Relaxed structures: F-43m AlSb(110) on I-42d MgGeAs2(100)

5 cells of AlSb(110) on 2 of MgGeAs2(100), with [001] along [010]; the film is strained by +1.6% and −3.6% in the plane and +1.2% along its normal. The learned potential PET-MAD placed the film on the substrate, for up to three pairs of terminations. DFT then relaxed up to 6 Å on each side of the interface, with the rest of the substrate held and the rest of the film rigid, and the same atoms of each slab alone.

The interface (55 Al, 64 As, 32 Ge, 32 Mg and 55 Sb atoms), relaxed in r2SCAN+rVV10:
238
Lattice="5.9442 0 0 0 22.1413 0 0 0 61.44" pbc="T T F"
Ge 5.195 6.564 6.98
Ge 5.195 17.635 6.98
As 1.996 1.575 8.508
As 1.996 12.645 8.508
As 5.16 4.819 8.58
As 5.16 15.89 8.58
As 0.971 6.608 8.75
As 0.971 17.678 8.75
As 4.222 9.341 8.761
Mg 0.305 10.849 8.771
As 4.222 20.412 8.761
Mg 0.305 21.919 8.771
Mg 0.186 2.727 10.049
Mg 0.186 13.797 10.049
Ge 2.981 0.026 10.09
Mg 3.047 5.483 10.076
Ge 2.981 11.097 10.09
Mg 3.047 16.554 10.076
Ge 5.836 8.231 10.272
Ge 5.836 19.302 10.272
As 1.452 9.689 11.469
As 1.452 20.759 11.469
As 4.361 1.4 11.602
As 4.361 12.471 11.602
As 4.523 6.864 11.737
As 4.523 17.935 11.737
As 1.506 4.16 11.78
As 1.506 15.231 11.78
Mg 0 0 13.138
Ge 2.972 2.768 13.138
Ge 0 5.535 13.138
Mg 2.972 8.303 13.138
Mg 0 11.071 13.138
Ge 2.972 13.838 13.138
Ge 0 16.606 13.138
Mg 2.972 19.374 13.138
As 4.458 4.152 14.478
As 4.458 15.222 14.478
As 1.633 1.384 14.624
As 1.339 6.919 14.624
As 1.633 12.454 14.624
As 1.339 17.99 14.624
As 4.458 9.687 14.771
As 4.458 20.758 14.771
Ge 2.972 0 16.11
Mg 0 2.768 16.11
Mg 2.972 5.535 16.11
Ge 0 8.303 16.11
Ge 2.972 11.071 16.11
Mg 0 13.838 16.11
Mg 2.972 16.606 16.11
Ge 0 19.374 16.11
As 1.486 9.687 17.45
As 1.486 20.758 17.45
As 4.311 1.384 17.596
As 4.605 6.919 17.596
As 4.311 12.454 17.596
As 4.605 17.99 17.596
As 1.486 4.152 17.743
As 1.486 15.222 17.743
Mg 0 0 19.083
Ge 2.972 2.768 19.083
Ge 0 5.535 19.083
Mg 2.972 8.303 19.083
Mg 0 11.071 19.083
Ge 2.972 13.838 19.083
Ge 0 16.606 19.083
Mg 2.972 19.374 19.083
As 4.458 4.152 20.422
As 4.458 15.222 20.422
As 1.633 1.384 20.569
As 1.339 6.919 20.569
As 1.633 12.454 20.569
As 1.339 17.99 20.569
As 4.458 9.687 20.715
As 4.458 20.758 20.715
Ge 2.972 0 22.055
Mg 0 2.768 22.055
Mg 2.972 5.535 22.055
Ge 0 8.303 22.055
Ge 2.972 11.071 22.055
Mg 0 13.838 22.055
Mg 2.972 16.606 22.055
Ge 0 19.374 22.055
As 1.486 9.687 23.394
As 1.486 20.758 23.394
As 4.311 1.384 23.541
As 4.605 6.919 23.541
As 4.311 12.454 23.541
As 4.605 17.99 23.541
As 1.486 4.152 23.688
As 1.486 15.222 23.688
Mg 0 0 25.027
Ge 2.972 2.768 25.027
Ge 0 5.535 25.027
Mg 2.972 8.303 25.027
Mg 0 11.071 25.027
Ge 2.972 13.838 25.027
Ge 0 16.606 25.027
Mg 2.972 19.374 25.027
As 4.478 4.155 26.376
As 4.508 15.2 26.436
As 1.512 1.457 26.465
As 1.324 6.991 26.488
As 1.575 12.511 26.455
As 4.501 9.608 26.58
As 1.358 17.946 26.605
As 4.474 20.706 26.678
Ge 2.941 11.044 27.776
Ge 2.915 0.061 27.85
Mg 3.051 5.709 27.891
Mg 0.043 2.898 28.112
Ge 0.025 8.336 28.053
Mg 3.064 16.621 28.145
Ge 0.034 19.374 28.126
Mg 0.176 13.864 28.175
As 4.59 11.939 29.221
As 4.214 1.367 29.358
As 1.588 4.459 29.527
As 4.51 7.122 29.509
As 1.594 9.835 29.498
As 1.2 21.081 29.492
As 4.304 18.438 29.668
As 1.991 14.945 29.817
Mg 4.095 9.533 30.298
Mg 3.909 21.003 30.29
Ge 2.664 2.657 30.742
Ge 3.101 12.989 30.765
Al 0.016 5.737 30.878
Al 1.337 11.366 31.628
Al 0.898 15.363 31.914
Sb 5.569 17.711 31.897
Al 1.058 19.981 32.015
Sb 4.744 3.745 32.102
Al 0.792 1.919 32.292
Sb 5.318 13.198 32.301
Sb 0.39 7.801 32.546
Sb 5.298 21.875 32.481
Sb 2.511 10.747 34.085
Al 4.168 8.479 34.221
Sb 2.413 15.332 34.191
Al 3.971 17.545 34.177
Sb 2.453 19.716 34.289
Al 3.59 4.232 34.398
Sb 2.274 6.613 34.388
Sb 2.211 1.986 34.542
Al 3.861 13.043 34.469
Al 3.806 21.979 34.597
Al 1.013 10.853 36.422
Sb 5.254 4.336 36.511
Al 0.951 15.338 36.474
Sb 5.341 17.504 36.491
Al 0.912 19.691 36.509
Al 0.847 6.527 36.61
Sb 5.354 8.739 36.578
Sb 5.438 13.085 36.588
Al 0.743 2.077 36.675
Sb 5.387 21.917 36.671
Sb 2.373 2.037 38.757
Al 3.853 4.252 38.757
Sb 2.373 6.466 38.757
Al 3.853 8.68 38.757
Sb 2.373 10.894 38.757
Al 3.853 13.108 38.757
Sb 2.373 15.322 38.757
Al 3.853 17.537 38.757
Sb 2.373 19.75 38.757
Al 3.853 21.965 38.757
Al 0.881 2.038 40.963
Sb 5.345 4.252 40.963
Al 0.881 6.466 40.963
Sb 5.345 8.68 40.963
Al 0.881 10.894 40.963
Sb 5.345 13.108 40.963
Al 0.881 15.323 40.963
Sb 5.345 17.536 40.963
Al 0.881 19.751 40.963
Sb 5.345 21.965 40.963
Sb 2.373 2.037 43.169
Al 3.853 4.252 43.17
Sb 2.373 6.466 43.169
Al 3.853 8.68 43.17
Sb 2.373 10.894 43.169
Al 3.853 13.108 43.17
Sb 2.373 15.322 43.169
Al 3.853 17.537 43.17
Sb 2.373 19.75 43.169
Al 3.853 21.965 43.17
Al 0.881 2.038 45.376
Sb 5.345 4.252 45.376
Al 0.881 6.466 45.376
Sb 5.345 8.68 45.376
Al 0.881 10.894 45.376
Sb 5.345 13.108 45.376
Al 0.881 15.323 45.376
Sb 5.345 17.536 45.376
Al 0.881 19.751 45.376
Sb 5.345 21.965 45.376
Sb 2.373 2.037 47.583
Al 3.853 4.252 47.583
Sb 2.373 6.466 47.583
Al 3.853 8.68 47.583
Sb 2.373 10.894 47.583
Al 3.853 13.108 47.583
Sb 2.373 15.322 47.583
Al 3.853 17.537 47.583
Sb 2.373 19.75 47.583
Al 3.853 21.965 47.583
Al 0.86 2.046 49.761
Sb 5.316 4.26 49.812
Al 0.86 6.474 49.761
Sb 5.316 8.688 49.812
Al 0.86 10.902 49.761
Sb 5.316 13.117 49.812
Al 0.86 15.33 49.761
Sb 5.316 17.545 49.812
Al 0.86 19.759 49.761
Sb 5.316 21.973 49.812
Sb 2.386 2.052 51.944
Sb 2.386 6.48 51.944
Sb 2.386 10.908 51.944
Sb 2.386 15.337 51.944
Sb 2.386 19.765 51.944
Al 3.882 4.266 52.094
Al 3.882 8.695 52.094
Al 3.882 13.123 52.094
Al 3.882 17.551 52.094
Al 3.882 21.98 52.094
Al 0.4 2.05 53.667
Al 0.4 6.479 53.667
Al 0.4 10.907 53.667
Al 0.4 15.335 53.667
Al 0.4 19.763 53.667
Sb 5.125 4.264 54.46
Sb 5.125 8.692 54.46
Sb 5.125 13.12 54.46
Sb 5.125 17.549 54.46
Sb 5.125 21.977 54.46

The strained slab of F-43m AlSb(110) alone (55 Al and 55 Sb atoms), relaxed in r2SCAN+rVV10:
110
Lattice="5.9442 0 0 0 22.1413 0 0 0 35.84" pbc="T T F"
Sb 5.128 4.261 6.618
Sb 5.128 8.689 6.618
Sb 5.129 13.117 6.618
Sb 5.129 17.546 6.618
Sb 5.129 21.974 6.618
Al 0.416 2.046 7.407
Al 0.416 6.475 7.407
Al 0.416 10.903 7.407
Al 0.416 15.331 7.407
Al 0.416 19.76 7.407
Al 3.897 4.26 8.999
Al 3.897 8.688 8.999
Al 3.897 13.116 8.999
Al 3.897 17.545 8.999
Al 3.897 21.973 8.999
Sb 2.398 2.046 9.136
Sb 2.398 6.474 9.136
Sb 2.398 10.902 9.136
Sb 2.398 15.331 9.136
Sb 2.398 19.759 9.136
Al 0.876 2.045 11.329
Sb 5.328 4.259 11.275
Al 0.876 6.473 11.329
Sb 5.328 8.687 11.275
Al 0.876 10.902 11.329
Sb 5.328 13.116 11.275
Al 0.876 15.33 11.329
Sb 5.328 17.544 11.275
Al 0.876 19.758 11.329
Sb 5.328 21.972 11.275
Sb 2.383 2.043 13.506
Al 3.864 4.258 13.506
Sb 2.383 6.471 13.506
Al 3.864 8.686 13.506
Sb 2.383 10.9 13.506
Al 3.864 13.114 13.506
Sb 2.383 15.328 13.506
Al 3.864 17.542 13.506
Sb 2.383 19.756 13.506
Al 3.864 21.971 13.506
Al 0.892 2.043 15.713
Sb 5.355 4.257 15.713
Al 0.892 6.472 15.713
Sb 5.355 8.685 15.713
Al 0.892 10.9 15.713
Sb 5.355 13.114 15.713
Al 0.892 15.328 15.713
Sb 5.355 17.542 15.713
Al 0.892 19.756 15.713
Sb 5.355 21.97 15.713
Sb 2.383 2.043 17.919
Al 3.864 4.258 17.919
Sb 2.383 6.471 17.919
Al 3.864 8.686 17.919
Sb 2.383 10.9 17.919
Al 3.864 13.114 17.919
Sb 2.383 15.328 17.919
Al 3.864 17.542 17.919
Sb 2.383 19.756 17.919
Al 3.864 21.971 17.919
Al 0.892 2.043 20.126
Sb 5.355 4.257 20.126
Al 0.892 6.472 20.126
Sb 5.355 8.685 20.126
Al 0.892 10.9 20.126
Sb 5.355 13.114 20.126
Al 0.892 15.328 20.126
Sb 5.355 17.542 20.126
Al 0.892 19.756 20.126
Sb 5.355 21.97 20.126
Sb 2.383 2.043 22.332
Al 3.864 4.258 22.332
Sb 2.383 6.471 22.332
Al 3.864 8.686 22.332
Sb 2.383 10.9 22.332
Al 3.864 13.114 22.332
Sb 2.383 15.328 22.332
Al 3.864 17.542 22.332
Sb 2.383 19.756 22.332
Al 3.864 21.971 22.332
Al 0.871 2.051 24.51
Al 0.871 6.479 24.51
Al 0.871 10.908 24.51
Al 0.871 15.336 24.51
Al 0.871 19.764 24.51
Sb 5.327 4.266 24.562
Sb 5.327 8.694 24.562
Sb 5.327 13.122 24.562
Sb 5.327 17.55 24.562
Sb 5.327 21.979 24.562
Sb 2.396 2.057 26.694
Sb 2.396 6.486 26.694
Sb 2.396 10.914 26.694
Sb 2.396 15.342 26.694
Sb 2.396 19.77 26.694
Al 3.892 4.272 26.844
Al 3.892 8.7 26.844
Al 3.892 13.129 26.844
Al 3.892 17.557 26.844
Al 3.892 21.985 26.844
Al 0.41 2.056 28.416
Al 0.41 6.484 28.416
Al 0.41 10.912 28.416
Al 0.41 15.341 28.416
Al 0.41 19.769 28.416
Sb 5.136 4.269 29.21
Sb 5.136 8.698 29.21
Sb 5.136 13.126 29.21
Sb 5.136 17.554 29.21
Sb 5.136 21.983 29.21

The interface (55 Al, 64 As, 32 Ge, 32 Mg and 55 Sb atoms), relaxed in r2SCAN+rVV10:
238
Lattice="5.9442 0 0 0 22.1413 0 0 0 60.48" pbc="T T F"
As 1.132 0.445 6.593
As 1.132 11.516 6.593
As 5.215 9.897 6.805
As 5.215 20.968 6.805
Ge 0.494 8.209 8.181
Ge 3.019 10.814 8.177
Ge 0.494 19.279 8.181
Ge 3.019 21.885 8.177
Mg 0.389 2.212 8.355
Mg 0.389 13.283 8.355
Mg 2.403 6.347 8.568
Mg 2.403 17.418 8.568
As 4.199 1.449 9.513
As 4.728 6.975 9.507
As 4.199 12.52 9.513
As 4.728 18.046 9.507
As 1.48 4.18 9.719
As 1.48 15.251 9.719
As 1.678 9.609 9.798
As 1.678 20.68 9.798
Mg 5.89 0.035 11.088
Ge 2.978 2.789 11.113
Ge 5.895 5.535 11.092
Mg 5.89 11.106 11.088
Ge 2.978 13.86 11.113
Ge 5.895 16.606 11.092
Mg 3.146 8.166 11.24
Mg 3.146 19.237 11.24
As 4.458 4.152 12.463
As 4.458 15.222 12.463
As 1.633 1.384 12.61
As 1.339 6.919 12.61
As 1.633 12.454 12.61
As 1.339 17.99 12.61
As 4.458 9.687 12.757
As 4.458 20.758 12.757
Ge 2.972 0 14.096
Mg 0 2.768 14.096
Mg 2.972 5.535 14.096
Ge 0 8.303 14.096
Ge 2.972 11.071 14.096
Mg 0 13.838 14.096
Mg 2.972 16.606 14.096
Ge 0 19.374 14.096
As 1.486 9.687 15.435
As 1.486 20.758 15.435
As 4.311 1.384 15.582
As 4.605 6.919 15.582
As 4.311 12.454 15.582
As 4.605 17.99 15.582
As 1.486 4.152 15.729
As 1.486 15.222 15.729
Mg 0 0 17.068
Ge 2.972 2.768 17.068
Ge 0 5.535 17.068
Mg 2.972 8.303 17.068
Mg 0 11.071 17.068
Ge 2.972 13.838 17.068
Ge 0 16.606 17.068
Mg 2.972 19.374 17.068
As 4.458 4.152 18.407
As 4.458 15.222 18.407
As 1.633 1.384 18.554
As 1.339 6.919 18.554
As 1.633 12.454 18.554
As 1.339 17.99 18.554
As 4.458 9.687 18.701
As 4.458 20.758 18.701
Ge 2.972 0 20.04
Mg 0 2.768 20.04
Mg 2.972 5.535 20.04
Ge 0 8.303 20.04
Ge 2.972 11.071 20.04
Mg 0 13.838 20.04
Mg 2.972 16.606 20.04
Ge 0 19.374 20.04
As 1.486 9.687 21.38
As 1.486 20.758 21.38
As 4.311 1.384 21.526
As 4.605 6.919 21.526
As 4.311 12.454 21.526
As 4.605 17.99 21.526
As 1.486 4.152 21.673
As 1.486 15.222 21.673
Mg 0 0 23.012
Ge 2.972 2.768 23.012
Ge 0 5.535 23.012
Mg 2.972 8.303 23.012
Mg 0 11.071 23.012
Ge 2.972 13.838 23.012
Ge 0 16.606 23.012
Mg 2.972 19.374 23.012
As 4.458 4.152 24.352
As 4.458 15.222 24.352
As 1.633 1.384 24.499
As 1.339 6.919 24.499
As 1.633 12.454 24.499
As 1.339 17.99 24.499
As 4.458 9.687 24.645
As 4.458 20.758 24.645
Mg 3.15 5.716 25.94
Ge 0.077 8.374 25.93
Ge 2.952 0.022 26.017
Mg 5.833 2.649 26.023
Ge 2.984 11.066 25.973
Mg 5.805 13.727 26.009
Mg 2.852 16.459 26.017
Ge 5.922 19.367 25.988
As 1.657 4.109 27.233
As 1.604 9.645 27.332
As 4.539 17.953 27.371
As 1.469 20.753 27.423
As 4.733 7.134 27.475
As 4.098 12.42 27.616
As 4.085 1.434 27.652
As 1.381 14.984 27.662
Ge 0.448 5.74 28.523
Mg 5.931 11.034 28.756
Ge 5.791 16.482 28.839
Mg 5.681 22.067 28.921
Mg 3.006 19.259 28.994
Mg 3.319 8.553 29.113
Ge 2.793 3.146 29.162
Ge 2.405 13.303 29.234
As 5.104 4.071 29.77
As 2.214 6.418 30.014
As 3.861 15.151 30.06
As 1.189 17.935 30.332
Al 0.996 11.977 31.218
Al 1.156 3.196 31.316
Sb 5.234 9.643 31.278
Sb 5.002 19.098 31.303
Sb 5.544 1.038 31.501
Al 1.864 15.919 31.51
Al 0.818 7.461 31.646
Sb 5.662 14.276 31.778
Sb 5.435 5.223 32.092
Al 0.707 20.956 32.16
Sb 2.461 11.928 33.565
Sb 2.445 2.97 33.723
Al 3.96 9.707 33.652
Al 4.08 0.881 33.754
Sb 2.387 7.547 33.823
Al 4.128 18.478 33.784
Al 4.076 14.06 33.902
Sb 2.669 20.727 33.855
Al 3.719 5.244 34.02
Sb 2.666 16.299 33.961
Sb 5.421 9.742 35.926
Al 1.096 11.859 35.923
Sb 5.5 0.824 36.001
Al 1.02 3.04 35.974
Sb 5.481 5.279 36.021
Al 0.968 7.54 36.038
Al 1.022 16.319 36.031
Sb 5.56 18.571 36.005
Al 1.079 20.791 36.013
Sb 5.563 14.059 36.066
Al 4.008 0.835 38.201
Sb 2.528 3.049 38.201
Al 4.008 5.264 38.201
Sb 2.528 7.477 38.201
Al 4.008 9.692 38.201
Sb 2.528 11.906 38.201
Al 4.008 14.12 38.201
Sb 2.528 16.334 38.201
Al 4.008 18.548 38.201
Sb 2.528 20.762 38.201
Sb 5.5 0.835 40.408
Al 1.036 3.049 40.408
Sb 5.5 5.263 40.408
Al 1.036 7.478 40.408
Sb 5.5 9.691 40.408
Al 1.036 11.906 40.408
Sb 5.5 14.12 40.408
Al 1.036 16.334 40.408
Sb 5.5 18.548 40.408
Al 1.036 20.762 40.408
Al 4.008 0.835 42.614
Sb 2.528 3.049 42.614
Al 4.008 5.264 42.614
Sb 2.528 7.477 42.614
Al 4.008 9.692 42.614
Sb 2.528 11.906 42.614
Al 4.008 14.12 42.614
Sb 2.528 16.334 42.614
Al 4.008 18.548 42.614
Sb 2.528 20.762 42.614
Sb 5.5 0.835 44.821
Al 1.036 3.049 44.821
Sb 5.5 5.263 44.821
Al 1.036 7.478 44.821
Sb 5.5 9.691 44.821
Al 1.036 11.906 44.821
Sb 5.5 14.12 44.821
Al 1.036 16.334 44.821
Sb 5.5 18.548 44.821
Al 1.036 20.762 44.821
Al 4.008 0.835 47.027
Sb 2.528 3.049 47.027
Al 4.008 5.264 47.027
Sb 2.528 7.477 47.027
Al 4.008 9.692 47.027
Sb 2.528 11.906 47.027
Al 4.008 14.12 47.027
Sb 2.528 16.334 47.027
Al 4.008 18.548 47.027
Sb 2.528 20.762 47.027
Al 1.016 3.057 49.205
Al 1.016 7.485 49.205
Al 1.016 11.914 49.205
Al 1.016 16.342 49.205
Al 1.016 20.77 49.205
Sb 5.471 0.843 49.257
Sb 5.471 5.272 49.257
Sb 5.471 9.7 49.257
Sb 5.471 14.128 49.257
Sb 5.471 18.556 49.257
Sb 2.541 3.063 51.389
Sb 2.541 7.492 51.389
Sb 2.541 11.92 51.389
Sb 2.541 16.348 51.389
Sb 2.541 20.776 51.389
Al 4.037 0.85 51.539
Al 4.037 5.278 51.539
Al 4.037 9.706 51.539
Al 4.037 14.135 51.539
Al 4.037 18.563 51.539
Al 0.555 3.062 53.111
Al 0.555 7.49 53.111
Al 0.555 11.918 53.111
Al 0.555 16.347 53.111
Al 0.555 20.775 53.111
Sb 5.281 0.847 53.905
Sb 5.281 5.275 53.905
Sb 5.281 9.704 53.905
Sb 5.281 14.132 53.905
Sb 5.281 18.56 53.905
